Relaxed surfaces of Be2NiCo (Fm-3m)

Miller indices refer to the conventional cell with roughly a = 5.2 Å. A slab's termination, or an adsorbate's site, needn't be the most stable one. Unless it was free, the lattice is the bulk crystal's, which may come from another functional.

A (110) slab (8 Be, 4 Co and 4 Ni atoms), relaxed in RPBE:
16
Lattice="3.7022 0 0 0 5.2357 0 0 0 19.5733" pbc="T T F"
Ni 0 0 7.036
Be 1.851 1.334 7.04
Co 0 2.618 7.05
Be 1.851 3.902 7.04
Co 1.851 0 8.836
Be 0 1.322 8.866
Ni 1.851 2.618 8.884
Be 0 3.913 8.866
Ni 0 0 10.689
Be 1.851 1.296 10.707
Co 0 2.618 10.738
Be 1.851 3.94 10.707
Co 1.851 0 12.523
Be 0 1.284 12.533
Ni 1.851 2.618 12.537
Be 0 3.952 12.533

A (110) slab with Cl added as an adsorbate (16 Be, 1 Cl, 8 Co and 8 Ni atoms), relaxed in RPBE with the first 16 atoms held:
33
Lattice="3.7022 5.2357 0 -3.7022 5.2357 0 0 0 19.5733" pbc="T T F"
Ni 0 0 5.786
Co 0 2.618 5.8
Be -1.851 3.902 5.79
Be 1.851 3.902 5.79
Ni 0 5.236 5.786
Be -1.851 6.57 5.79
Be 1.851 6.57 5.79
Co 0 7.854 5.8
Be 0 1.322 7.616
Ni -1.851 2.618 7.634
Ni 1.851 2.618 7.634
Be 0 3.913 7.616
Co -1.851 5.236 7.586
Co 1.851 5.236 7.586
Be 0 6.558 7.616
Be 0 9.149 7.616
Ni 0 5.236 9.449
Ni 0 0 9.465
Co 0 2.618 9.469
Be -1.849 3.947 9.457
Be 1.849 3.947 9.457
Be -1.849 6.524 9.457
Be 1.849 6.524 9.457
Co 0 7.854 9.469
Ni -1.851 2.618 11.246
Ni 1.851 2.618 11.246
Be 0 1.31 11.275
Be 0 3.886 11.278
Co -1.872 5.236 11.303
Co 1.872 5.236 11.303
Be 0 6.585 11.278
Be 0 9.161 11.275
Cl 0 5.235 12.965

A (110) slab with Cl added as an adsorbate (16 Be, 1 Cl, 8 Co and 8 Ni atoms), relaxed in RPBE with the first 16 atoms held:
33
Lattice="3.7022 5.2357 0 -3.7022 5.2357 0 0 0 19.5733" pbc="T T F"
Ni 0 0 5.786
Co 0 2.618 5.8
Be -1.851 3.902 5.79
Be 1.851 3.902 5.79
Ni 0 5.236 5.786
Be -1.851 6.57 5.79
Be 1.851 6.57 5.79
Co 0 7.854 5.8
Be 0 1.322 7.616
Ni -1.851 2.618 7.634
Ni 1.851 2.618 7.634
Be 0 3.913 7.616
Co -1.851 5.236 7.586
Co 1.851 5.236 7.586
Be 0 6.558 7.616
Be 0 9.149 7.616
Ni -0.002 0.011 9.421
Co 0.016 2.638 9.494
Be -1.857 3.939 9.451
Be 1.872 3.936 9.479
Ni 0.013 5.218 9.46
Be -1.844 6.55 9.47
Be 1.856 6.531 9.463
Co -0.001 7.846 9.461
Be 0.046 6.513 11.249
Be 0.074 9.172 11.22
Be 0.032 1.31 11.254
Ni -1.833 2.61 11.258
Co -1.85 5.244 11.252
Co 1.951 5.23 11.32
Ni -1.759 7.848 11.333
Be 0.016 3.945 11.379
Cl 1.205 3.984 13.132

A (110) slab with Cl added as an adsorbate (16 Be, 1 Cl, 8 Co and 8 Ni atoms), relaxed in RPBE with the first 16 atoms held:
33
Lattice="3.7022 5.2357 0 -3.7022 5.2357 0 0 0 19.5733" pbc="T T F"
Ni 0 0 5.786
Co 0 2.618 5.8
Be -1.851 3.902 5.79
Be 1.851 3.902 5.79
Ni 0 5.236 5.786
Be -1.851 6.57 5.79
Be 1.851 6.57 5.79
Co 0 7.854 5.8
Be 0 1.322 7.616
Ni -1.851 2.618 7.634
Ni 1.851 2.618 7.634
Be 0 3.913 7.616
Co -1.851 5.236 7.586
Co 1.851 5.236 7.586
Be 0 6.558 7.616
Be 0 9.149 7.616
Ni -3.692 5.235 9.437
Ni -0.01 5.235 9.437
Co -0.013 2.619 9.474
Be -1.851 3.938 9.5
Be 1.851 3.937 9.454
Be -1.851 6.534 9.464
Be 1.851 6.548 9.473
Co 0.013 7.855 9.474
Be 0.01 1.29 11.262
Be 0.021 3.941 11.257
Co 1.851 5.243 11.255
Be -0.01 6.526 11.262
Ni -1.851 7.845 11.263
Be -0.021 9.176 11.257
Co -1.851 5.23 11.36
Ni 1.851 7.841 11.365
Cl -1.851 3.964 13.232

A (110) slab with Cl added as an adsorbate (16 Be, 1 Cl, 8 Co and 8 Ni atoms), relaxed in RPBE with the first 16 atoms held:
33
Lattice="3.7022 5.2357 0 -3.7022 5.2357 0 0 0 19.5733" pbc="T T F"
Ni 0 0 5.786
Co 0 2.618 5.8
Be -1.851 3.902 5.79
Be 1.851 3.902 5.79
Ni 0 5.236 5.786
Be -1.851 6.57 5.79
Be 1.851 6.57 5.79
Co 0 7.854 5.8
Be 0 1.322 7.616
Ni -1.851 2.618 7.634
Ni 1.851 2.618 7.634
Be 0 3.913 7.616
Co -1.851 5.236 7.586
Co 1.851 5.236 7.586
Be 0 6.558 7.616
Be 0 9.149 7.616
Ni -3.685 5.236 9.438
Ni -0.017 5.236 9.438
Co 0 2.618 9.479
Be -1.851 3.942 9.483
Be 1.851 3.938 9.45
Be -1.851 6.53 9.483
Be 1.851 6.533 9.45
Co 0 7.854 9.479
Co 1.851 5.236 11.248
Be 0.006 1.289 11.258
Ni 1.851 2.645 11.279
Be -0.006 3.946 11.258
Be -0.006 6.525 11.258
Ni 1.851 7.826 11.279
Be 0.006 9.182 11.258
Co -1.851 5.236 11.395
Cl -1.851 5.236 13.55

A (110) slab with OH added as an adsorbate (16 Be, 8 Co, 1 H, 8 Ni and 1 O atoms), relaxed in RPBE with the first 16 atoms held:
34
Lattice="3.7022 5.2357 0 -3.7022 5.2357 0 0 0 19.5733" pbc="T T F"
Ni 0 0 5.786
Co 0 2.618 5.8
Be -1.851 3.902 5.79
Be 1.851 3.902 5.79
Ni 0 5.236 5.786
Be -1.851 6.57 5.79
Be 1.851 6.57 5.79
Co 0 7.854 5.8
Be 0 1.322 7.616
Ni -1.851 2.618 7.634
Ni 1.851 2.618 7.634
Be 0 3.913 7.616
Co -1.851 5.236 7.586
Co 1.851 5.236 7.586
Be 0 6.558 7.616
Be 0 9.149 7.616
Ni 0 0 9.448
Be -1.845 3.942 9.443
Be 1.845 3.942 9.442
Be -1.845 6.53 9.443
Be 1.845 6.53 9.442
Co 0 2.595 9.487
Ni 0 5.236 9.458
Co 0 7.877 9.487
Ni 1.851 2.619 11.251
Be -0.001 3.905 11.288
Co -1.781 5.236 11.257
Co 1.779 5.236 11.256
Be -0.001 6.566 11.288
Ni 1.851 7.852 11.251
Be 0 1.322 11.376
Be 0 9.149 11.376
O -3.695 5.236 12.436
H -3.691 5.236 13.41

A (110) slab with OH added as an adsorbate (16 Be, 8 Co, 1 H, 8 Ni and 1 O atoms), relaxed in RPBE with the first 16 atoms held:
34
Lattice="3.7022 5.2357 0 -3.7022 5.2357 0 0 0 19.5733" pbc="T T F"
Ni 0 0 5.786
Co 0 2.618 5.8
Be -1.851 3.902 5.79
Be 1.851 3.902 5.79
Ni 0 5.236 5.786
Be -1.851 6.57 5.79
Be 1.851 6.57 5.79
Co 0 7.854 5.8
Be 0 1.322 7.616
Ni -1.851 2.618 7.634
Ni 1.851 2.618 7.634
Be 0 3.913 7.616
Co -1.851 5.236 7.586
Co 1.851 5.236 7.586
Be 0 6.558 7.616
Be 0 9.149 7.616
Ni 0 0.028 9.442
Be -1.861 3.937 9.443
Be 1.861 3.937 9.443
Ni 0 5.208 9.442
Be -1.842 6.535 9.443
Be 1.842 6.535 9.443
Co 0 2.618 9.483
Co 0 7.854 9.5
Co -1.851 5.236 11.228
Co 1.851 5.236 11.228
Be 0 6.452 11.286
Ni -1.749 7.854 11.277
Ni 1.749 7.854 11.277
Be 0 9.256 11.287
Be 0 1.312 11.43
Be 0 3.924 11.43
O 0 2.618 12.511
H 0.001 2.618 13.485
